Relaxed structures from a DFT study of interstitial C next to interstitial N in SiC (P63mc); 4H polytype, on the Si site with 4 C at 1.89 to 1.90 Å and the C site with 4 Si at 1.88 to 1.90 Å

They can include metastable forms, forms that only their symmetry keeps from distorting, and reference structures, such as a clean host or a free molecule. Many lattices were held, and may come from another functional. Learned potentials proposed many of the starting structures, and made any amorphous part.

A supercell with the defect (81 C, 1 N and 80 Si atoms, charge +1), relaxed in r2SCAN:
162
Lattice="-6.1558 10.6622 0 7.6948 -2.6655 -10.0772 -12.3116 -5.3311 0" pbc="T T T"
Si -4.498 -7.854 -10.064
Si -3.052 -5.269 -10.07
Si -0.023 -5.312 -10.065
Si 1.537 -2.663 -10.075
Si -1.529 -2.645 -10.066
Si -9.048 0.033 -10.062
Si -6.087 -0.006 -10.067
Si -3.074 -0.035 -10.063
Si 0.005 0.002 -10.073
Si -1.614 2.577 -10.059
Si -7.64 2.701 -10.075
Si -4.621 2.653 -10.068
Si -3.189 5.304 -10.059
Si -0.321 5.143 -9.987
C -6.16 -5.34 -8.203
C -3.08 -5.324 -8.187
C -7.702 -2.661 -8.201
C -4.627 -2.671 -8.191
C -1.541 -2.661 -8.172
C 1.539 -2.665 -8.184
C 4.618 -2.674 -8.203
C -9.228 0.021 -8.209
C -6.146 -0.004 -8.182
C -3.08 -0.016 -8.171
C 0 0.004 -8.183
C 3.081 0.003 -8.198
C -1.57 2.645 -8.176
C -10.755 2.658 -8.212
C -7.684 2.675 -8.19
C -4.624 2.658 -8.177
C 1.535 2.674 -8.202
C -6.167 5.339 -8.174
C -3.111 5.312 -8.176
C -0.043 5.305 -8.168
Si -4.621 -6.214 -7.563
Si -6.166 -3.56 -7.569
Si -3.091 -3.554 -7.553
Si -7.686 -0.89 -7.558
Si 1.545 -0.883 -7.571
Si 4.614 -0.894 -7.571
Si -9.215 1.79 -7.556
Si -0.009 1.787 -7.57
Si 3.073 1.78 -7.57
Si 1.535 4.445 -7.583
Si -3.077 7.095 -7.572
Si -0.004 7.101 -7.585
Si -0.003 -3.546 -7.54
Si -4.616 -0.901 -7.543
Si -1.535 -0.89 -7.536
Si -6.154 1.773 -7.548
Si -3.095 1.757 -7.535
Si -4.641 4.434 -7.537
Si -1.584 4.416 -7.524
Si -7.699 4.452 -7.548
C -7.695 -6.226 -5.677
C -6.178 -3.564 -5.677
C -3.109 -3.569 -5.669
C -9.238 -3.546 -5.676
C -10.765 -0.869 -5.69
C -7.695 -0.884 -5.668
C -4.619 -0.899 -5.651
C 1.557 -0.876 -5.68
C -12.299 1.768 -5.694
C -9.223 1.785 -5.671
C -6.157 1.776 -5.657
C 0.002 1.807 -5.687
C -10.786 4.429 -5.678
C -7.701 4.449 -5.655
C -3.054 7.096 -5.688
C -1.524 -0.889 -5.624
C -3.086 1.764 -5.643
C -4.631 4.442 -5.645
C -1.553 4.433 -5.645
C -6.15 7.125 -5.626
Si -9.218 -5.32 -5.054
Si -10.766 -2.637 -5.062
Si 0.032 0.042 -5.082
Si -13.825 2.658 -5.063
Si -10.769 2.654 -5.05
Si 0 5.328 -5.052
Si -4.567 8.007 -5.084
Si -6.163 -5.339 -5.049
Si -7.704 -2.662 -5.046
Si -4.65 -2.678 -5.042
Si -1.581 -2.689 -5.031
Si -9.227 0.013 -5.045
Si -6.154 0.001 -5.033
Si -3.079 -0.014 -5.019
Si -7.689 2.672 -5.033
Si -4.621 2.663 -5.028
Si -1.545 2.658 -5.032
Si -9.256 5.312 -5.043
Si -6.165 5.34 -5.021
Si -3.086 5.33 -5.033
C -9.196 -5.307 -3.153
C -7.722 -2.653 -3.157
C -4.729 -2.692 -3.16
C -10.739 -2.572 -3.174
C -12.311 -0.007 -3.162
C -9.215 0.031 -3.157
C 0.134 0.199 -3.215
C -10.761 2.631 -3.164
C -13.755 2.651 -3.174
C -9.307 5.244 -3.161
C -12.322 5.315 -3.158
C -8.006 7.816 -3.162
C -4.376 8.016 -3.215
C -6.152 0.003 -3.145
C -3.066 -0.036 -3.128
C -7.68 2.676 -3.146
C -4.614 2.666 -3.144
C -1.538 2.652 -3.144
C -3.084 5.339 -3.145
C -6.176 5.363 -3.13
Si -5.545 9.239 -2.624
Si -7.669 -4.421 -2.518
Si -10.671 -4.293 -2.535
Si -12.312 -1.77 -2.526
Si -6.208 -1.773 -2.517
Si -3.245 -1.82 -2.5
Si -9.219 -1.724 -2.521
Si -13.837 0.884 -2.527
Si -10.772 0.875 -2.521
Si -7.68 0.907 -2.515
Si -4.608 0.888 -2.513
Si -1.508 0.866 -2.523
Si -12.259 3.541 -2.523
Si -9.249 3.502 -2.519
Si -15.208 3.57 -2.535
Si -6.146 3.566 -2.512
Si -3.075 3.555 -2.524
Si -7.811 6.095 -2.501
Si -10.806 6.195 -2.518
Si -4.616 6.259 -2.524
C -7.004 8.395 -2.331
C -6.823 8.497 -1.004
N -5.607 9.202 -0.736
C -10.686 -4.343 -0.637
C -12.313 -1.782 -0.63
C -6.212 -1.768 -0.622
C -9.227 -1.736 -0.623
C -1.497 0.834 -0.632
C -13.847 0.89 -0.63
C -10.779 0.869 -0.622
C -7.685 0.902 -0.619
C -4.607 0.889 -0.622
C -12.272 3.545 -0.623
C -9.253 3.495 -0.622
C -15.258 3.582 -0.634
C -6.148 3.566 -0.621
C -3.076 3.555 -0.631
C -7.806 6.088 -0.607
C -13.825 6.243 -0.623
C -10.801 6.198 -0.622
C -4.638 6.284 -0.632
C -9.402 8.85 -0.607
Si -12.317 -0.01 -0.001
Si -3.085 -0.033 -0.005
Si -4.615 2.667 -0.005
Si -1.536 2.655 -0.01
Si -6.183 5.343 -0.004
Si -3.08 5.342 -0.009
